Relaxed surfaces of Pd5B2 (C2/c)

Miller indices refer to the conventional cell with roughly a = 12.8 Å, b = 5.0 Å, c = 5.5 Å, beta = 97.0°. A slab's termination, or an adsorbate's site, needn't be the most stable one. Unless it was free, the lattice is the bulk crystal's, which may come from another functional.

A (100) slab with O added as an adsorbate (32 B, 1 O and 80 Pd atoms), relaxed in RPBE with the first 60 atoms held:
113
Lattice="-11.1374 0 0 -5.5687 -10.0384 0 0 0 27.2646" pbc="T T F"
Pd -9.794 -5.401 5.91
Pd -4.225 -5.401 5.91
Pd -12.578 -4.637 5.91
Pd -7.01 -4.637 5.91
Pd -14.515 -7.92 7.162
Pd -8.947 -7.92 7.162
Pd -11.767 -6.99 7.194
Pd -6.199 -6.99 7.194
B -13.73 -5.891 7.234
B -8.161 -5.891 7.234
B -10.945 -4.147 7.234
B -5.377 -4.147 7.234
Pd -8.983 -3.048 7.194
Pd -3.414 -3.048 7.194
Pd -11.731 -2.118 7.162
Pd -6.162 -2.118 7.162
B -10.8 -8.769 7.614
B -5.231 -8.769 7.614
B -8.015 -1.27 7.614
B -2.447 -1.27 7.614
Pd -12.562 -9.638 8.351
Pd -6.993 -9.638 8.351
Pd -9.777 -0.4 8.351
Pd -4.209 -0.4 8.351
Pd -9.718 -5.405 8.655
Pd -4.149 -5.405 8.655
Pd -12.502 -4.633 8.655
Pd -6.933 -4.633 8.655
Pd -10.573 -7.979 9.655
Pd -5.004 -7.979 9.655
Pd -13.33 -7.194 9.655
Pd -7.762 -7.194 9.655
Pd -10.546 -2.844 9.655
Pd -4.977 -2.844 9.655
Pd -7.789 -2.059 9.655
Pd -2.22 -2.059 9.655
B -9.396 -6.508 10.865
B -3.827 -6.508 10.865
B -12.18 -3.53 10.865
B -6.612 -3.53 10.865
B -12.203 -8.526 10.965
B -6.635 -8.526 10.965
B -9.419 -1.512 10.965
B -3.85 -1.512 10.965
Pd -14.114 -9.598 11.087
Pd -8.545 -9.598 11.087
Pd -11.314 -5.48 11.124
Pd -5.746 -5.48 11.124
Pd -8.53 -4.559 11.124
Pd -2.961 -4.559 11.124
Pd -11.33 -0.44 11.087
Pd -5.761 -0.44 11.087
Pd -10.545 -7.87 12.382
Pd -4.976 -7.87 12.382
Pd -13.329 -7.186 12.382
Pd -7.761 -7.186 12.382
Pd -10.545 -2.852 12.382
Pd -4.976 -2.852 12.382
Pd -7.761 -2.168 12.382
Pd -2.192 -2.168 12.382
Pd -9.774 -5.485 13.647
Pd -4.196 -5.476 13.627
Pd -12.552 -4.562 13.638
Pd -6.984 -4.575 13.632
Pd -12.555 -9.592 13.683
Pd -6.971 -9.59 13.67
Pd -9.76 -0.426 13.661
Pd -4.188 -0.426 13.663
B -8.88 -8.511 13.808
B -11.669 -1.504 13.788
B -6.094 -1.497 13.787
B -14.477 -8.514 13.854
B -11.7 -6.513 13.882
B -6.096 -6.521 13.931
B -8.902 -3.537 13.895
B -3.337 -3.531 13.901
Pd -10.519 -7.961 15.103
Pd -4.965 -7.944 15.141
Pd -13.337 -7.188 15.113
Pd -7.751 -7.176 15.12
Pd -10.533 -2.841 15.101
Pd -4.969 -2.836 15.106
Pd -7.717 -2.075 15.093
Pd -2.161 -2.069 15.099
Pd -11.378 -5.396 16.117
Pd -5.788 -5.391 16.116
Pd -8.587 -4.616 16.111
Pd -3.033 -4.641 16.099
Pd -11.329 -0.366 16.307
Pd -14.104 -9.632 16.391
Pd -8.496 -9.604 16.381
Pd -5.729 -0.378 16.372
B -10.256 -8.766 17.14
B -7.489 -1.235 17.11
B -1.914 -1.24 17.107
B -12.981 -5.891 17.536
B -7.363 -5.882 17.528
B -10.164 -4.091 17.51
B -4.572 -4.068 17.498
Pd -12.096 -7.932 17.598
Pd -14.757 -7.004 17.617
Pd -9.336 -6.971 17.57
Pd -12.108 -3.019 17.563
Pd -6.551 -3.011 17.558
Pd -3.782 -2.055 17.591
Pd -9.367 -2.013 17.603
Pd -6.562 -7.764 17.67
B -15.644 -9.562 17.835
Pd -11.318 -5.372 18.838
Pd -8.525 -4.594 18.834
Pd -2.953 -4.562 18.843
O -15.976 -8.95 18.912
Pd -5.694 -5.308 18.852

A (100) slab with Pd4 beyond the crystal's formula (8 B and 24 Pd atoms), relaxed in r2SCAN:
32
Lattice="4.969 0 0 0 5.4905 0 0 0 28.0106" pbc="T T F"
Pd 4.919 1.135 7.351
Pd 0.05 3.88 7.351
Pd 2.486 2.508 7.872
Pd 2.483 5.253 7.872
B 1.263 1.171 8.872
B 3.706 3.917 8.872
Pd 4.874 2.463 9.857
Pd 0.095 5.208 9.857
Pd 2.581 0.847 10.571
Pd 2.388 3.592 10.571
B 3.425 2.239 11.987
B 1.544 4.985 11.987
Pd 0.377 1.288 12.293
Pd 4.592 4.033 12.293
Pd 2.856 0.564 13.319
Pd 2.113 3.309 13.319
Pd 4.597 2.549 14.691
Pd 0.372 5.294 14.691
Pd 2.108 1.824 15.717
Pd 2.861 4.57 15.717
B 4.028 0.873 16.023
B 0.94 3.619 16.023
Pd 4.872 2.266 17.44
Pd 0.097 5.011 17.44
Pd 2.579 0.65 18.153
Pd 2.39 3.395 18.153
B 1.221 1.941 19.138
B 3.748 4.686 19.138
Pd 4.968 0.605 20.139
Pd 0.001 3.35 20.139
Pd 2.535 1.978 20.66
Pd 2.434 4.723 20.66

A (100) slab with Pd2 beyond the crystal's formula (8 B and 22 Pd atoms), relaxed in r2SCAN:
30
Lattice="4.969 0 0 0 5.4905 0 0 0 27.045" pbc="T T F"
Pd 0.351 1.309 7.217
Pd 4.618 4.054 7.217
Pd 2.902 2.116 8.368
Pd 2.067 4.862 8.368
B 4.019 0.208 8.5
B 0.95 2.953 8.5
Pd 0.332 1.409 9.873
Pd 4.637 4.154 9.873
Pd 2.829 0.565 10.814
Pd 2.14 3.31 10.814
B 1.484 1.704 12.052
B 3.485 4.449 12.052
Pd 4.518 2.554 12.299
Pd 0.451 5.299 12.299
Pd 2.829 0.58 13.523
Pd 2.14 3.325 13.523
Pd 0.451 1.352 14.746
Pd 4.518 4.097 14.746
B 3.485 2.201 14.993
B 1.484 4.947 14.993
Pd 2.829 0.595 16.231
Pd 2.14 3.34 16.231
Pd 4.637 2.496 17.172
Pd 0.332 5.242 17.172
B 4.019 0.952 18.545
B 0.95 3.697 18.545
Pd 2.067 1.789 18.677
Pd 2.902 4.534 18.677
Pd 4.618 2.597 19.828
Pd 0.351 5.342 19.828

A (100) slab (16 B and 40 Pd atoms), relaxed in r2SCAN:
56
Lattice="5.4905 0 0 0 9.938 0 0 0 27.045" pbc="T T F"
Pd 4.064 0.379 7.221
Pd 1.319 9.559 7.221
Pd 2.14 1.935 8.447
Pd 4.92 2.885 8.383
Pd 2.175 7.053 8.383
Pd 4.885 8.003 8.447
B 0.186 0.889 8.519
B 2.931 9.049 8.519
B 3.076 3.718 8.8
B 0.331 6.22 8.8
Pd 1.334 4.572 9.534
Pd 4.08 5.365 9.534
Pd 4.153 0.382 9.933
Pd 1.408 9.556 9.933
Pd 0.595 2.162 10.826
Pd 3.293 2.935 10.838
Pd 0.548 7.003 10.838
Pd 3.34 7.776 10.826
B 4.449 1.451 11.996
B 1.704 8.487 11.996
B 1.703 3.471 12.168
Pd 5.288 4.524 12.168
Pd 2.543 5.414 12.168
B 4.448 6.467 12.168
Pd 2.56 0.463 12.38
Pd 5.306 9.475 12.38
Pd 0.549 2.138 13.51
Pd 3.357 2.831 13.535
Pd 0.611 7.107 13.535
Pd 3.294 7.8 13.51
Pd 1.345 4.506 14.665
Pd 4.09 5.432 14.665
Pd 4.108 0.445 14.877
B 2.203 1.498 14.877
B 4.948 8.44 14.877
Pd 1.363 9.493 14.877
B 4.947 3.518 15.049
B 2.201 6.42 15.049
Pd 0.612 2.034 16.207
Pd 3.311 2.807 16.219
Pd 0.565 7.131 16.219
Pd 3.357 7.904 16.207
Pd 5.243 4.587 17.112
Pd 2.498 5.35 17.112
Pd 2.571 0.396 17.511
Pd 5.316 9.541 17.511
B 0.829 1.251 18.245
B 3.574 8.687 18.245
B 3.719 4.08 18.526
B 0.974 5.858 18.526
Pd 1.765 3.034 18.598
Pd 4.51 6.904 18.598
Pd 4.475 2.084 18.662
Pd 1.73 7.854 18.662
Pd 5.331 4.59 19.824
Pd 2.586 5.348 19.824

A (100) slab with Pd2 beyond the crystal's formula (16 B and 42 Pd atoms), relaxed in r2SCAN:
58
Lattice="4.969 0 0 0 10.981 0 0 0 27.045" pbc="T T F"
Pd 4.675 9.613 7.208
Pd 0.539 1.43 7.289
Pd 0.313 6.78 7.286
Pd 2.088 4.886 8.347
Pd 3.099 2.128 8.418
Pd 2.904 7.687 8.369
Pd 2.14 10.391 8.408
B 4.128 0.227 8.491
B 0.94 8.457 8.488
B 1.19 2.912 8.666
B 3.94 5.854 8.656
Pd 4.661 4.122 9.551
Pd 0.415 1.366 9.93
Pd 0.434 6.899 9.907
Pd 4.684 9.635 9.878
Pd 2.149 3.333 10.773
Pd 2.928 6.026 10.797
Pd 2.19 8.817 10.842
Pd 2.895 0.566 10.864
B 1.496 1.711 12.038
B 1.5 7.183 12.009
B 3.479 4.454 12.117
B 3.519 9.937 12.103
Pd 0.455 5.271 12.241
Pd 4.512 2.565 12.266
Pd 4.542 8.043 12.309
Pd 0.478 10.783 12.339
Pd 2.123 3.313 13.483
Pd 2.807 6.079 13.498
Pd 2.162 8.807 13.547
Pd 2.846 0.592 13.562
Pd 4.491 4.103 14.706
Pd 0.427 6.843 14.736
Pd 0.457 1.341 14.779
Pd 4.514 9.615 14.804
B 1.45 4.949 14.942
B 1.49 10.432 14.928
B 3.473 2.194 15.007
B 3.469 7.704 15.036
Pd 2.074 3.34 16.182
Pd 2.779 6.069 16.203
Pd 2.041 8.861 16.248
Pd 2.82 0.572 16.272
Pd 4.554 2.54 17.115
Pd 4.535 7.988 17.138
Pd 0.285 5.251 17.167
Pd 0.308 10.765 17.494
B 3.779 0.993 18.379
B 1.029 9.032 18.389
Pd 1.869 1.778 18.627
B 0.841 3.678 18.554
Pd 2.829 4.495 18.637
B 4.029 6.429 18.557
Pd 2.065 7.2 18.676
Pd 2.881 10.001 18.698
Pd 4.43 2.475 19.756
Pd 0.294 5.274 19.837
Pd 4.656 8.106 19.759

A (100) slab with Pd3 beyond the crystal's formula (18 B and 48 Pd atoms), relaxed in r2SCAN:
66
Lattice="5.4905 0 0 0 9.938 0 0 0 29.9672" pbc="T T F"
Pd 4.533 7.088 7.552
Pd 1.835 7.936 7.558
B 0.839 6.238 7.829
Pd 2.516 0.483 8.622
Pd 5.307 4.626 8.646
Pd 2.556 5.314 8.608
Pd 5.263 9.639 8.57
Pd 0.544 2.068 9.824
Pd 3.308 2.949 9.845
B 1.398 9.088 9.845
B 4.136 0.966 9.942
Pd 0.559 7.054 9.883
Pd 3.319 7.982 9.867
B 1.409 3.977 10.025
B 4.121 5.996 10.077
Pd 2.566 0.361 11.312
Pd 5.291 4.622 11.337
Pd 2.549 5.317 11.32
Pd 5.327 9.608 11.271
Pd 4.477 2.131 12.276
Pd 1.727 2.845 12.28
Pd 4.467 7.115 12.272
Pd 1.731 7.81 12.296
B 2.866 1.486 13.506
B 0.116 3.486 13.516
B 2.862 6.454 13.524
B 0.125 8.461 13.526
Pd 0.966 0.456 13.738
Pd 3.717 9.488 13.736
Pd 3.705 4.519 13.777
Pd 0.961 5.421 13.773
Pd 4.487 2.141 14.981
Pd 1.738 2.828 14.986
Pd 4.483 7.111 14.973
Pd 1.743 7.796 14.994
Pd 2.521 0.45 16.19
Pd 5.259 4.513 16.229
Pd 2.508 5.419 16.232
Pd 5.264 9.486 16.194
B 0.61 6.445 16.441
B 3.364 8.453 16.443
B 0.619 1.483 16.451
B 3.359 3.483 16.461
Pd 4.499 2.124 17.687
Pd 1.748 2.838 17.691
Pd 4.494 7.097 17.671
Pd 1.758 7.792 17.695
Pd 0.934 0.347 18.63
Pd 3.676 9.59 18.647
Pd 3.659 4.608 18.655
Pd 0.898 5.299 18.696
B 4.816 0.992 19.942
B 2.105 8.911 19.89
B 2.089 4.003 20.025
Pd 2.917 2.02 20.122
Pd 0.19 2.901 20.143
B 4.828 5.819 20.122
Pd 2.906 6.925 20.1
Pd 0.176 7.853 20.084
Pd 0.918 0.343 21.321
Pd 3.709 4.486 21.346
Pd 0.962 5.268 21.397
Pd 3.669 9.593 21.359
B 5.386 8.669 22.138
Pd 4.39 6.971 22.409
Pd 1.693 7.819 22.415

A (100) slab with Pd4 beyond the crystal's formula (16 B and 44 Pd atoms), relaxed in r2SCAN:
60
Lattice="5.4905 0 0 0 9.938 0 0 0 28.0106" pbc="T T F"
Pd 4.094 0.35 7.364
Pd 1.351 9.613 7.366
Pd 0.583 2.225 8.077
Pd 3.297 2.94 8.128
Pd 3.329 7.755 8.131
Pd 0.546 7.034 8.169
B 4.398 1.439 9.106
B 1.644 8.537 9.127
B 1.683 3.495 9.379
B 4.43 6.484 9.441
Pd 5.283 4.565 9.461
Pd 2.538 5.41 9.474
Pd 2.565 0.444 9.733
Pd 5.305 9.509 9.726
Pd 0.543 2.178 10.767
Pd 3.334 2.858 10.802
Pd 3.289 7.785 10.834
Pd 0.583 7.108 10.86
Pd 1.345 4.534 11.981
Pd 4.091 5.415 11.992
Pd 4.098 0.467 12.12
B 2.182 1.508 12.141
Pd 1.354 9.484 12.134
B 4.928 8.444 12.225
B 4.943 3.491 12.28
B 2.199 6.454 12.329
Pd 0.6 2.12 13.464
Pd 3.318 2.831 13.486
Pd 3.361 7.825 13.546
Pd 0.594 7.103 13.56
Pd 2.512 0.364 14.547
Pd 5.242 4.598 14.465
Pd 2.519 5.32 14.45
Pd 5.285 9.591 14.525
B 0.913 5.968 15.682
B 3.66 8.931 15.73
B 3.675 3.978 15.786
B 0.931 0.977 15.87
Pd 4.505 2.018 15.891
Pd 1.759 2.939 15.876
Pd 4.512 7.008 16.019
Pd 1.767 7.889 16.03
Pd 2.57 0.306 17.244
Pd 5.314 4.637 17.177
Pd 2.53 5.315 17.151
Pd 5.269 9.565 17.209
Pd 0.548 2.041 18.277
Pd 3.298 2.914 18.285
Pd 0.575 7.012 18.536
Pd 3.32 7.857 18.55
B 4.173 5.938 18.57
B 1.429 8.928 18.632
B 4.205 1.046 18.904
B 1.469 3.885 18.884
Pd 2.567 5.388 19.842
Pd 2.529 0.259 19.933
Pd 5.274 4.668 19.88
Pd 5.306 9.483 19.883
Pd 4.509 2.134 20.647
Pd 1.762 2.809 20.644

A (100) slab with Pd5 beyond the crystal's formula (14 B and 40 Pd atoms), relaxed in r2SCAN:
54
Lattice="5.4905 0 0 0 9.938 0 0 0 27.045" pbc="T T F"
Pd 3.999 0.356 7.291
Pd 1.29 9.553 7.301
Pd 2.117 7.009 8.429
Pd 4.845 7.943 8.441
B 0.22 0.959 8.54
Pd 2.027 2.022 8.494
Pd 4.802 2.787 8.451
B 2.92 8.984 8.593
B 0.259 6.126 8.834
Pd 1.294 4.55 9.552
Pd 4.053 5.314 9.561
Pd 4.138 0.392 9.954
Pd 1.4 9.576 9.984
Pd 3.277 2.926 10.82
Pd 0.513 7.016 10.848
Pd 3.325 7.778 10.829
Pd 0.589 2.169 10.859
B 4.399 1.467 11.98
B 1.677 8.478 11.983
Pd 5.291 4.527 12.146
Pd 2.549 5.399 12.085
B 1.706 3.456 12.187
B 4.435 6.461 12.197
Pd 2.541 0.442 12.434
Pd 5.288 9.496 12.417
Pd 0.542 2.138 13.534
Pd 3.363 2.831 13.511
Pd 0.618 7.12 13.535
Pd 3.287 7.786 13.51
Pd 1.364 4.527 14.611
Pd 4.108 5.411 14.628
B 4.96 8.446 14.848
Pd 4.105 0.442 14.899
B 2.2 1.513 14.858
Pd 1.356 9.508 14.96
B 4.996 3.502 15.065
B 2.228 6.429 15.062
Pd 0.628 2.043 16.225
Pd 3.316 2.8 16.186
Pd 0.58 7.129 16.216
Pd 3.392 7.891 16.197
Pd 5.257 4.577 17.091
Pd 2.505 5.331 17.061
Pd 2.611 0.419 17.493
Pd 5.343 9.593 17.484
B 3.646 8.781 18.211
B 3.685 4.01 18.505
B 0.985 5.923 18.452
Pd 4.594 2.182 18.594
Pd 1.878 2.947 18.551
Pd 4.551 6.964 18.604
Pd 1.788 7.898 18.616
Pd 2.615 5.354 19.744
Pd 5.397 4.613 19.754

A (100) slab with B2Pd3 beyond the crystal's formula (20 B and 48 Pd atoms), relaxed in r2SCAN:
68
Lattice="5.4905 0 0 0 9.938 0 0 0 29.9672" pbc="T T F"
Pd 4.522 6.952 7.388
Pd 1.776 7.955 7.388
B 0.916 6.157 7.811
B 3.662 8.75 7.811
Pd 2.61 0.399 8.636
Pd 5.356 4.57 8.636
Pd 2.598 5.27 8.59
Pd 5.343 9.637 8.59
Pd 0.608 2.025 9.834
Pd 3.353 2.944 9.834
Pd 0.566 7.025 9.796
Pd 3.311 7.882 9.796
B 4.19 1.032 10.043
B 1.445 3.937 10.043
B 4.151 5.909 10.083
B 1.405 8.998 10.083
Pd 2.579 0.346 11.333
Pd 5.324 4.622 11.333
Pd 2.563 5.295 11.322
Pd 5.308 9.611 11.322
Pd 4.461 2.148 12.277
Pd 1.716 2.821 12.277
Pd 4.452 7.103 12.267
Pd 1.707 7.804 12.267
B 2.867 1.481 13.526
B 0.122 3.488 13.526
B 2.862 6.449 13.517
B 0.116 8.457 13.517
Pd 0.964 0.451 13.769
Pd 3.709 4.518 13.769
Pd 0.963 5.429 13.76
Pd 3.709 9.478 13.76
Pd 4.485 2.137 14.984
Pd 1.74 2.832 14.984
Pd 4.485 7.112 14.984
Pd 1.74 7.795 14.984
Pd 2.516 0.451 16.199
Pd 5.262 4.518 16.199
Pd 2.517 5.429 16.208
Pd 5.262 9.478 16.208
B 0.613 1.481 16.441
B 3.358 3.488 16.441
B 0.618 6.449 16.45
B 3.364 8.457 16.45
Pd 4.509 2.148 17.69
Pd 1.764 2.821 17.69
Pd 4.518 7.103 17.7
Pd 1.773 7.804 17.7
Pd 0.901 0.346 18.634
Pd 3.646 4.622 18.634
Pd 0.917 5.295 18.645
Pd 3.663 9.611 18.645
B 4.78 1.032 19.924
B 2.035 3.937 19.924
B 4.82 5.909 19.885
B 2.075 8.998 19.885
Pd 2.872 2.025 20.133
Pd 0.127 2.944 20.133
Pd 2.914 7.025 20.171
Pd 0.169 7.882 20.171
Pd 0.87 0.399 21.331
Pd 3.615 4.57 21.331
Pd 0.882 5.27 21.377
Pd 3.628 9.637 21.377
B 2.564 6.157 22.157
B 5.309 8.75 22.157
Pd 4.449 6.952 22.579
Pd 1.704 7.955 22.579

A (100) slab with Pd beyond the crystal's formula (14 B and 36 Pd atoms), relaxed in r2SCAN:
50
Lattice="5.4905 0 0 0 9.938 0 0 0 26.0794" pbc="T T F"
Pd 5.286 4.679 7.281
Pd 2.568 5.481 7.309
Pd 1.769 3.087 8.535
B 3.678 4.129 8.534
B 0.864 6.029 8.491
Pd 4.5 2.178 8.586
Pd 4.585 7.08 8.668
Pd 1.816 7.812 8.75
B 0.889 1.301 8.925
Pd 2.59 0.402 9.721
Pd 5.328 9.613 9.663
Pd 5.336 4.721 9.969
Pd 2.599 5.377 9.971
Pd 0.549 2.052 10.955
Pd 3.295 2.946 11.03
Pd 3.35 7.974 11.076
B 1.423 9.003 11.068
Pd 0.59 7.074 11.183
B 4.134 0.978 11.252
B 1.432 3.982 11.422
B 4.169 6.063 11.469
Pd 5.323 9.582 12.426
Pd 2.559 0.298 12.498
Pd 5.308 4.648 12.649
Pd 2.559 5.361 12.656
Pd 4.459 2.093 13.424
Pd 1.71 2.805 13.431
Pd 4.459 7.155 13.581
Pd 1.694 7.809 13.654
B 2.849 1.391 14.61
B 0.095 3.472 14.657
B 2.883 6.476 14.827
Pd 0.938 0.38 14.896
Pd 3.722 4.507 15.05
B 0.104 8.389 15.011
Pd 3.667 9.417 15.003
Pd 0.978 5.402 15.124
Pd 4.419 2.077 16.109
Pd 1.682 2.733 16.11
Pd 4.427 7.052 16.359
Pd 1.69 7.779 16.416
B 0.638 6.152 17.154
Pd 5.202 9.579 17.329
Pd 2.432 0.374 17.411
B 3.339 3.325 17.545
Pd 5.249 4.367 17.545
Pd 2.518 5.276 17.494
B 0.664 1.424 17.589
Pd 4.45 1.972 18.77
Pd 1.732 2.774 18.799

A (100) slab with B2Pd3 beyond the crystal's formula (8 B and 18 Pd atoms), relaxed in r2SCAN:
26
Lattice="4.969 0 0 0 5.4905 0 0 0 24.5937" pbc="T T F"
Pd 3.021 2.19 7.177
Pd 1.948 4.935 7.177
B 3.763 0.293 7.615
B 1.206 3.038 7.615
Pd 0.396 1.339 8.448
Pd 4.573 4.085 8.448
Pd 2.888 0.54 9.61
Pd 2.081 3.285 9.61
B 1.471 1.7 10.891
B 3.498 4.446 10.891
Pd 4.51 2.545 11.027
Pd 0.459 5.29 11.027
Pd 2.825 0.58 12.297
Pd 2.144 3.325 12.297
Pd 0.459 1.361 13.567
Pd 4.51 4.106 13.567
B 3.498 2.205 13.703
B 1.471 4.95 13.703
Pd 2.888 0.62 14.984
Pd 2.081 3.366 14.984
Pd 4.573 2.566 16.145
Pd 0.396 5.311 16.145
B 3.763 0.867 16.978
B 1.206 3.612 16.978
Pd 1.948 1.715 17.417
Pd 3.021 4.461 17.417

A (100) slab with B2Pd beyond the crystal's formula (16 B and 36 Pd atoms), relaxed in r2SCAN:
52
Lattice="5.4905 0 0 0 9.938 0 0 0 26.0794" pbc="T T F"
Pd 5.382 4.568 7.237
Pd 2.642 5.367 7.233
Pd 1.834 3.013 8.544
B 3.753 4.032 8.468
B 1.01 5.892 8.461
Pd 4.554 2.085 8.573
Pd 4.584 6.915 8.582
Pd 1.809 7.839 8.601
B 0.935 1.247 8.936
B 3.677 8.679 8.952
Pd 2.683 0.392 9.733
Pd 5.429 9.535 9.723
Pd 5.361 4.607 9.921
Pd 2.611 5.326 9.911
Pd 0.589 1.992 10.992
Pd 3.323 2.939 11.028
Pd 3.347 7.939 11.026
Pd 0.594 6.99 11.079
B 4.17 1.061 11.399
B 1.447 3.933 11.419
B 4.194 6.004 11.403
B 1.428 8.875 11.381
Pd 2.54 0.341 12.529
Pd 5.291 9.571 12.522
Pd 5.323 4.628 12.617
Pd 2.586 5.334 12.607
Pd 4.432 2.119 13.472
Pd 1.694 2.825 13.463
Pd 4.478 7.113 13.551
Pd 1.726 7.821 13.558
B 2.824 1.449 14.677
B 0.08 3.521 14.66
B 2.848 6.392 14.681
B 0.099 8.516 14.699
Pd 0.933 0.463 15.001
Pd 3.695 4.515 15.051
Pd 0.939 5.461 15.088
Pd 3.67 9.452 15.053
Pd 4.407 2.127 16.168
Pd 1.656 2.847 16.158
Pd 4.335 7.062 16.346
Pd 1.589 7.857 16.356
B 0.592 6.207 17.144
B 3.341 8.712 17.128
Pd 2.434 0.539 17.498
Pd 5.184 4.441 17.535
Pd 2.464 5.369 17.506
Pd 5.209 9.553 17.478
B 0.518 1.562 17.618
B 3.265 3.421 17.612
Pd 4.376 2.087 18.846
Pd 1.636 2.885 18.842

A (100) slab with Pd13 beyond the crystal's formula (14 B and 48 Pd atoms), relaxed in r2SCAN:
62
Lattice="4.969 0 0 0 10.981 0 0 0 28.0106" pbc="T T F"
Pd 0.033 3.811 7.363
Pd 4.911 6.59 7.364
Pd 0.055 9.361 7.377
Pd 4.838 1.093 7.533
Pd 2.46 5.197 7.935
Pd 2.489 7.985 7.937
Pd 2.402 10.729 7.993
Pd 2.364 2.425 8.082
B 3.689 3.788 8.873
B 1.247 6.644 8.887
B 3.731 9.509 8.904
Pd 4.907 2.45 9.847
Pd 0.066 5.188 9.845
Pd 4.856 7.95 9.857
Pd 0.162 10.717 9.852
Pd 2.661 0.847 10.597
Pd 2.37 3.574 10.619
Pd 2.571 6.329 10.585
Pd 2.375 9.085 10.566
B 1.557 10.493 11.949
B 3.422 2.218 12.011
B 1.544 4.973 12.01
B 3.42 7.728 11.981
Pd 0.397 1.3 12.264
Pd 4.595 4.029 12.293
Pd 0.368 6.771 12.292
Pd 4.605 9.527 12.268
Pd 2.857 0.563 13.331
Pd 2.117 3.31 13.348
Pd 2.85 6.054 13.333
Pd 2.122 8.804 13.308
Pd 4.597 2.55 14.68
Pd 0.362 5.29 14.702
Pd 4.603 8.04 14.677
Pd 0.368 10.784 14.662
Pd 2.087 1.812 15.746
Pd 2.849 4.566 15.743
Pd 2.117 7.323 15.719
Pd 2.858 10.064 15.718
B 4.031 0.895 16
B 4.034 6.366 16.03
B 0.94 9.121 16.001
B 0.927 3.6 16.061
Pd 4.792 2.265 17.414
Pd 0.11 5.008 17.445
Pd 4.882 7.765 17.425
Pd 0.114 10.519 17.392
Pd 2.547 0.662 18.163
Pd 2.322 3.376 18.158
Pd 2.597 6.144 18.154
Pd 2.418 8.906 18.165
B 3.722 4.585 19.107
B 1.237 7.45 19.124
B 3.764 10.306 19.138
Pd 0.121 0.687 19.928
Pd 0.083 3.365 20.018
Pd 4.964 6.109 20.073
Pd 0.025 8.896 20.076
Pd 2.615 2.02 20.478
Pd 2.43 4.733 20.634
Pd 2.543 7.504 20.647
Pd 2.451 10.282 20.647
